Relaxed structures from a DFT study of Y on La's site in La2O3 (P-3m1)

They can include metastable forms and reference structures, such as a clean host or a free molecule. Learned potentials proposed many of the starting structures, and made any amorphous part.

A periodic cell (La47O72Y, charge -1, net moment 1 μB), relaxed in HSE06:
120
Lattice="0 13.6321 0 11.8057 -6.816 0 0 -6.816 -12.254" pbc="T T T"
O 9.833 -3.419 -12.251
O 7.931 -6.854 -12.206
O 1.975 -3.343 -12.175
O 0 -0.004 -12.227
O 7.867 -0.004 -12.229
O 11.77 -0.042 -12.185
O 5.956 3.382 -12.206
La 5.955 -7.978 -10.752
La 0.012 -4.552 -10.762
La 7.862 -4.559 -10.76
La 3.886 -4.531 -10.788
La 3.946 2.296 -10.755
La 1.937 5.715 -10.781
La 9.856 -7.942 -10.731
La 1.963 -1.141 -10.73
La 5.901 -1.136 -10.73
La 9.837 -1.138 -10.735
La 0 2.275 -10.737
La 7.867 2.253 -10.739
O 5.878 -5.694 -10.152
O 7.892 -9.1 -10.078
O 1.951 -5.671 -10.061
O 9.839 -5.674 -10.077
O 0.003 -2.277 -10.061
O 3.938 -2.261 -10.069
O 7.855 -2.287 -10.087
O 11.801 -2.279 -10.073
O 5.896 1.135 -10.073
O 9.838 1.131 -10.077
O 1.977 1.155 -10.087
O 3.943 4.577 -10.136
O 11.797 -11.366 -8.291
O 5.922 -7.951 -8.334
O 9.846 -7.946 -8.286
O 7.855 -4.558 -8.326
O 3.932 -4.547 -8.325
O 11.803 -4.544 -8.297
O 1.969 -1.127 -8.282
O 5.902 -1.132 -8.288
O 9.829 -1.146 -8.294
O 3.941 2.299 -8.312
O 7.873 2.267 -8.302
O 1.968 5.679 -8.307
La 5.889 -5.674 -7.678
La 1.973 1.152 -7.655
La 0.007 4.548 -7.652
La 3.943 4.563 -7.666
La 1.965 7.958 -7.65
La 9.831 -5.677 -7.645
La 0.009 -2.281 -7.635
La 3.938 -2.288 -7.644
La 7.854 -2.283 -7.636
La 5.905 1.144 -7.636
La 9.834 1.126 -7.649
La 7.876 4.537 -7.64
O 1.971 -3.445 -6.163
O 5.895 -3.446 -6.168
O 5.938 3.443 -6.162
O 3.96 6.802 -6.151
O 7.884 -6.81 -6.118
O 11.801 -6.788 -6.115
O 9.797 -3.418 -6.125
O 3.942 0.029 -6.127
O 7.876 0.016 -6.133
O 1.955 3.407 -6.137
O 9.84 3.41 -6.123
O -0.001 6.789 -6.122
La 9.852 -7.945 -4.605
La 3.942 -4.569 -4.613
La 7.872 -4.541 -4.602
La 2.007 -1.096 -4.592
La 5.843 -1.085 -4.554
La 9.828 -1.146 -4.605
La 3.922 2.229 -4.587
La 0 2.261 -4.606
La 7.901 2.284 -4.605
La 1.962 5.66 -4.61
La 5.909 5.674 -4.615
La 0.01 9.085 -4.61
O 3.922 -2.349 -3.979
O 7.849 -2.265 -3.956
O 9.848 1.124 -3.952
O 1.918 1.168 -3.955
O 5.963 1.204 -3.962
O 3.94 4.548 -3.969
O 1.972 7.937 -3.96
O 0.008 11.352 -3.975
O 9.853 -5.671 -3.931
O 11.801 -2.298 -3.944
O 7.881 4.55 -3.948
O 5.91 7.951 -3.948
O 7.895 -4.557 -2.162
O 9.861 -1.153 -2.172
O 1.868 -1.087 -2.167
O 3.837 2.337 -2.155
O 11.803 2.258 -2.176
O 1.957 5.687 -2.175
O 5.91 5.693 -2.176
O 9.832 5.68 -2.168
O 3.936 9.11 -2.151
O 5.958 -1.16 -2.101
O 0.123 2.198 -2.104
O 7.861 2.261 -2.141
Y 2.073 1.071 -1.684
La 3.891 -2.182 -1.567
La 5.802 1.138 -1.56
La 9.892 -5.686 -1.506
La 7.9 -2.289 -1.511
La 9.829 1.118 -1.515
La 0.03 4.497 -1.51
La 7.859 4.537 -1.514
La 11.788 4.534 -1.518
La 3.933 4.572 -1.517
La 1.976 7.963 -1.517
La 5.907 7.968 -1.516
O 3.742 0.107 -0.107
O 9.889 -3.432 -0.022
O 5.865 3.434 -0.028
O 3.936 6.834 -0.011
O 1.934 10.248 -0.023

A periodic cell (La47O72Y, charge +1, net moment 1 μB), relaxed in HSE06:
120
Lattice="0 13.6321 0 11.8057 -6.816 0 0 -6.816 -12.254" pbc="T T T"
O 9.817 -3.399 -12.228
O 7.874 -0.013 -12.238
O 5.915 3.396 -12.24
O 4.006 -6.906 -12.149
La 9.885 -7.964 -10.764
La 3.971 -4.616 -10.759
La 2.008 5.702 -10.758
La 11.789 -11.444 -10.749
La 5.912 -7.971 -10.73
La 7.885 -4.551 -10.732
La 11.787 -4.503 -10.748
La 9.777 -1.159 -10.725
La 5.888 -1.146 -10.735
La 1.992 -1.027 -10.722
La 3.957 2.296 -10.738
La 7.863 2.268 -10.745
O 0.095 -2.32 -10.211
O 7.918 -9.093 -10.099
O 1.981 -5.673 -10.059
O 5.937 -5.696 -10.071
O 9.851 -5.689 -10.093
O 3.892 -2.309 -10.141
O 7.85 -2.279 -10.06
O 11.788 -2.219 -10.117
O 5.9 1.13 -10.091
O 9.845 1.118 -10.101
O 1.963 1.179 -10.092
O 3.945 4.533 -10.061
O 11.793 -11.374 -8.323
O 5.928 -7.971 -8.281
O 9.904 -7.969 -8.346
O 3.959 -4.57 -8.295
O 7.885 -4.548 -8.282
O 11.799 -4.504 -8.306
O 1.979 -1.099 -8.324
O 5.863 -1.144 -8.305
O 9.799 -1.128 -8.283
O 3.935 2.274 -8.304
O 7.872 2.271 -8.306
O 1.969 5.675 -8.295
La 9.855 -5.693 -7.656
La 0.038 -2.298 -7.674
La 3.92 -2.31 -7.671
La 11.788 -2.232 -7.665
La 7.92 4.548 -7.661
La 5.926 -5.696 -7.639
La 7.833 -2.284 -7.627
La 5.895 1.141 -7.646
La 1.96 1.167 -7.645
La 9.835 1.151 -7.638
La 3.944 4.545 -7.642
La 1.971 7.947 -7.643
O 7.918 -6.847 -6.152
O 1.96 -3.395 -6.187
O 9.874 3.425 -6.159
O 5.896 -3.396 -6.137
O 9.828 -3.391 -6.1
O 0.018 0.033 -6.129
O 7.784 0.036 -6.082
O 11.789 0.002 -6.141
O 3.905 0.069 -6.075
O 1.996 3.385 -6.086
O 5.878 3.371 -6.091
O 3.929 6.774 -6.101
La 9.845 -7.949 -4.61
La 3.943 -4.542 -4.607
La 7.878 -4.525 -4.615
La 11.791 -4.531 -4.63
La 1.972 -1.105 -4.618
La 5.879 -1.103 -4.591
La 9.821 -1.125 -4.624
La 3.876 2.274 -4.62
La 7.812 2.265 -4.588
La 11.787 2.283 -4.611
La 1.98 5.682 -4.598
La 5.911 5.669 -4.617
O 9.835 -5.674 -3.955
O 3.918 -2.269 -3.961
O 7.853 -2.254 -3.956
O 11.797 -2.252 -3.955
O 9.818 1.151 -3.967
O 7.882 4.54 -3.957
O 1.96 7.954 -3.96
O 5.909 7.953 -3.979
O 0.021 11.371 -3.953
O 1.941 1.147 -3.9
O 3.947 4.522 -3.9
O 5.805 1.185 -3.849
O 7.868 -4.533 -2.18
O 1.975 -1.062 -2.163
O 5.893 -1.128 -2.163
O 9.84 -1.13 -2.181
O 0.019 2.27 -2.194
O 7.849 2.266 -2.163
O 11.794 2.293 -2.174
O 5.925 5.699 -2.18
O 9.858 5.688 -2.152
O 3.938 9.091 -2.172
O 1.96 5.674 -2.134
O 3.719 2.253 -1.899
La 11.766 -2.267 -1.563
Y 1.806 1.092 -1.628
La 9.841 -5.662 -1.529
La 3.919 -2.251 -1.517
La 7.86 -2.261 -1.52
La 5.89 1.126 -1.454
La 9.824 1.149 -1.526
La 7.882 4.543 -1.515
La 3.972 4.611 -1.508
La 1.951 7.972 -1.524
La 5.912 7.971 -1.53
La 0.028 11.384 -1.527
O 2.151 3.099 -0.225
O 0.147 0.136 -0.096
O 9.857 -3.421 -0.047
O 7.856 0.015 -0.035
O 5.935 3.407 -0.012
O 0.006 6.846 -0.003
O 3.925 6.795 0
O 1.969 10.261 -0.032

A periodic cell (La47O72Y), relaxed in HSE06:
120
Lattice="0 13.6321 0 11.8057 -6.816 0 0 -6.816 -12.254" pbc="T T T"
O 7.88 -6.827 -12.239
O 9.827 -3.414 -12.241
O 0.001 0.01 -12.244
O 3.933 0.01 -12.244
O 7.859 -0.011 -12.239
O 5.913 3.402 -12.241
La 0.036 -4.565 -10.768
La 3.898 -4.565 -10.768
La 1.967 5.72 -10.767
La 5.927 -7.966 -10.737
La 9.853 -7.949 -10.74
La 7.863 -4.559 -10.743
La 11.794 -4.532 -10.744
La 1.967 -1.118 -10.739
La 5.887 -1.133 -10.74
La 9.813 -1.15 -10.737
La 3.946 2.284 -10.744
La 7.877 2.257 -10.743
O 7.887 -9.098 -10.089
O 5.891 -5.694 -10.103
O 9.836 -5.679 -10.081
O 0.013 -2.277 -10.098
O 3.921 -2.277 -10.098
O 7.853 -2.282 -10.089
O 11.797 -2.258 -10.102
O 5.904 1.137 -10.081
O 9.849 1.122 -10.103
O 1.967 1.152 -10.095
O 3.943 4.559 -10.102
O 1.967 -5.682 -10.022
O 11.801 -11.363 -8.287
O 5.919 -7.958 -8.307
O 9.85 -7.95 -8.3
O 7.86 -4.553 -8.303
O 3.938 -4.547 -8.287
O 11.8 -4.535 -8.304
O 1.967 -1.125 -8.307
O 5.889 -1.134 -8.3
O 9.821 -1.142 -8.306
O 3.939 2.281 -8.304
O 7.88 2.263 -8.303
O 1.967 5.67 -8.285
La 5.894 -5.685 -7.655
La 0.007 -2.282 -7.655
La 3.927 -2.282 -7.655
La 11.8 -2.264 -7.656
La 1.967 1.147 -7.657
La 9.845 1.131 -7.655
La 3.939 4.553 -7.656
La 9.834 -5.677 -7.643
La 7.855 -2.279 -7.642
La 5.905 1.139 -7.643
La 7.884 4.536 -7.642
La 1.967 7.948 -7.628
O 7.892 -6.82 -6.114
O 1.967 -3.404 -6.132
O 5.899 -3.398 -6.119
O 9.812 -3.406 -6.127
O 0.015 0.019 -6.11
O 3.919 0.019 -6.111
O 7.847 -0.004 -6.114
O 11.79 -0.023 -6.124
O 1.967 3.384 -6.109
O 5.928 3.41 -6.127
O 9.84 3.418 -6.119
O 3.95 6.793 -6.125
La 9.84 -7.949 -4.599
La 3.938 -4.538 -4.603
La 7.877 -4.545 -4.601
La 1.967 -1.114 -4.612
La 5.899 -1.133 -4.599
La 9.838 -1.142 -4.604
La 0.021 2.257 -4.606
La 3.913 2.258 -4.606
La 7.863 2.271 -4.601
La 11.802 2.278 -4.603
La 1.967 5.667 -4.601
La 5.901 5.674 -4.604
O 9.837 1.135 -3.954
O 1.967 7.943 -3.961
O 5.903 7.951 -3.954
O 9.852 -5.673 -3.938
O 3.923 -2.266 -3.944
O 7.862 -2.27 -3.941
O 1.967 1.133 -3.917
O 5.888 1.143 -3.938
O -0.001 4.528 -3.944
O 3.935 4.528 -3.944
O 7.878 4.546 -3.941
O 0.011 11.366 -3.944
O 7.881 -4.551 -2.163
O 9.847 -1.143 -2.167
O 1.967 -1.045 -2.166
O 0.086 2.224 -2.158
O 3.849 2.225 -2.158
O 7.859 2.265 -2.163
O 1.967 5.668 -2.154
O 5.893 5.673 -2.167
O 0.001 9.097 -2.17
O 3.933 9.097 -2.17
O 5.89 -1.13 -2.145
O 9.85 5.686 -2.145
Y 1.968 1.127 -1.602
La 9.876 -5.668 -1.515
La 7.871 -2.274 -1.512
La 3.906 -2.248 -1.518
La 5.864 1.148 -1.515
La 9.837 1.134 -1.519
La 0.006 4.507 -1.517
La 3.928 4.508 -1.517
La 7.868 4.542 -1.512
La 5.903 7.95 -1.519
La 1.967 7.952 -1.518
La 0.028 11.384 -1.518
O 9.866 -3.424 -0.039
O 0.107 0.057 -0.018
O 3.825 0.059 -0.02
O 1.967 3.309 -0.004
O 5.874 3.392 -0.039
O 1.967 10.254 -0.041

A periodic cell (La47O72Y), relaxed in HSE06:
120
Lattice="0 13.6321 0 11.8057 -6.816 0 0 -6.816 -12.254" pbc="T T T"
O 7.88 -6.823 -12.242
O 9.827 -3.411 -12.244
O 0.002 0.013 -12.247
O 3.933 0.013 -12.246
O 7.859 -0.008 -12.242
O 5.913 3.404 -12.244
La 0.037 -4.562 -10.771
La 3.898 -4.563 -10.77
La 1.968 5.723 -10.769
La 5.926 -7.963 -10.74
La 9.853 -7.946 -10.743
La 7.863 -4.556 -10.745
La 11.794 -4.529 -10.747
La 1.967 -1.115 -10.742
La 5.886 -1.13 -10.743
La 9.813 -1.147 -10.74
La 3.946 2.286 -10.747
La 7.877 2.26 -10.745
O 7.887 -9.095 -10.092
O 5.892 -5.691 -10.105
O 9.836 -5.676 -10.084
O 0.013 -2.274 -10.102
O 3.921 -2.274 -10.101
O 7.853 -2.279 -10.092
O 11.797 -2.254 -10.105
O 5.904 1.14 -10.083
O 9.849 1.125 -10.106
O 1.967 1.155 -10.098
O 3.943 4.561 -10.104
O 1.967 -5.679 -10.025
O 11.801 -11.36 -8.29
O 5.918 -7.955 -8.309
O 9.851 -7.948 -8.303
O 3.939 -4.544 -8.29
O 7.86 -4.55 -8.305
O 11.8 -4.532 -8.307
O 1.967 -1.122 -8.31
O 5.889 -1.132 -8.302
O 9.821 -1.139 -8.309
O 3.94 2.283 -8.306
O 7.88 2.266 -8.306
O 1.967 5.673 -8.288
La 5.895 -5.682 -7.658
La 0.007 -2.279 -7.658
La 3.927 -2.279 -7.658
La 11.801 -2.26 -7.659
La 9.846 1.134 -7.658
La 1.967 1.15 -7.66
La 3.939 4.555 -7.659
La 9.835 -5.674 -7.646
La 7.856 -2.277 -7.645
La 5.906 1.142 -7.646
La 7.884 4.54 -7.645
La 1.967 7.951 -7.631
O 7.892 -6.818 -6.117
O 1.967 -3.401 -6.135
O 5.9 -3.395 -6.121
O 9.813 -3.403 -6.13
O 0.015 0.022 -6.114
O 3.919 0.022 -6.113
O 7.848 -0.002 -6.117
O 11.79 -0.02 -6.128
O 1.967 3.387 -6.112
O 5.928 3.413 -6.13
O 9.841 3.421 -6.121
O 3.95 6.796 -6.127
La 9.84 -7.946 -4.601
La 3.938 -4.535 -4.606
La 7.877 -4.542 -4.604
La 1.967 -1.111 -4.614
La 5.9 -1.13 -4.601
La 9.838 -1.139 -4.607
La 0.021 2.261 -4.609
La 3.913 2.26 -4.609
La 7.863 2.274 -4.604
La 11.802 2.281 -4.606
La 1.967 5.67 -4.603
La 5.901 5.677 -4.607
O 9.837 1.138 -3.957
O 1.967 7.946 -3.964
O 5.903 7.954 -3.957
O 9.852 -5.67 -3.941
O 3.923 -2.264 -3.947
O 7.862 -2.267 -3.944
O 1.967 1.136 -3.92
O 5.888 1.146 -3.941
O -0.001 4.531 -3.947
O 3.935 4.53 -3.947
O 7.878 4.549 -3.944
O 0.011 11.369 -3.947
O 7.881 -4.548 -2.166
O 9.847 -1.14 -2.169
O 1.968 -1.042 -2.168
O 0.085 2.228 -2.161
O 3.849 2.227 -2.16
O 7.859 2.268 -2.166
O 1.967 5.671 -2.157
O 5.893 5.675 -2.169
O 0.002 9.1 -2.172
O 3.933 9.1 -2.172
O 5.89 -1.127 -2.148
O 9.85 5.689 -2.148
Y 1.966 1.131 -1.605
La 9.876 -5.665 -1.518
La 7.872 -2.271 -1.515
La 3.906 -2.246 -1.52
La 9.837 1.137 -1.521
La 5.865 1.151 -1.518
La 0.006 4.511 -1.52
La 3.928 4.51 -1.519
La 7.869 4.545 -1.515
La 1.967 7.955 -1.52
La 5.903 7.952 -1.521
La 0.029 11.387 -1.52
O 9.866 -3.421 -0.042
O 0.109 0.062 -0.023
O 3.829 0.059 -0.02
O 1.967 3.31 -0.008
O 5.874 3.395 -0.042
O 1.967 10.257 -0.044
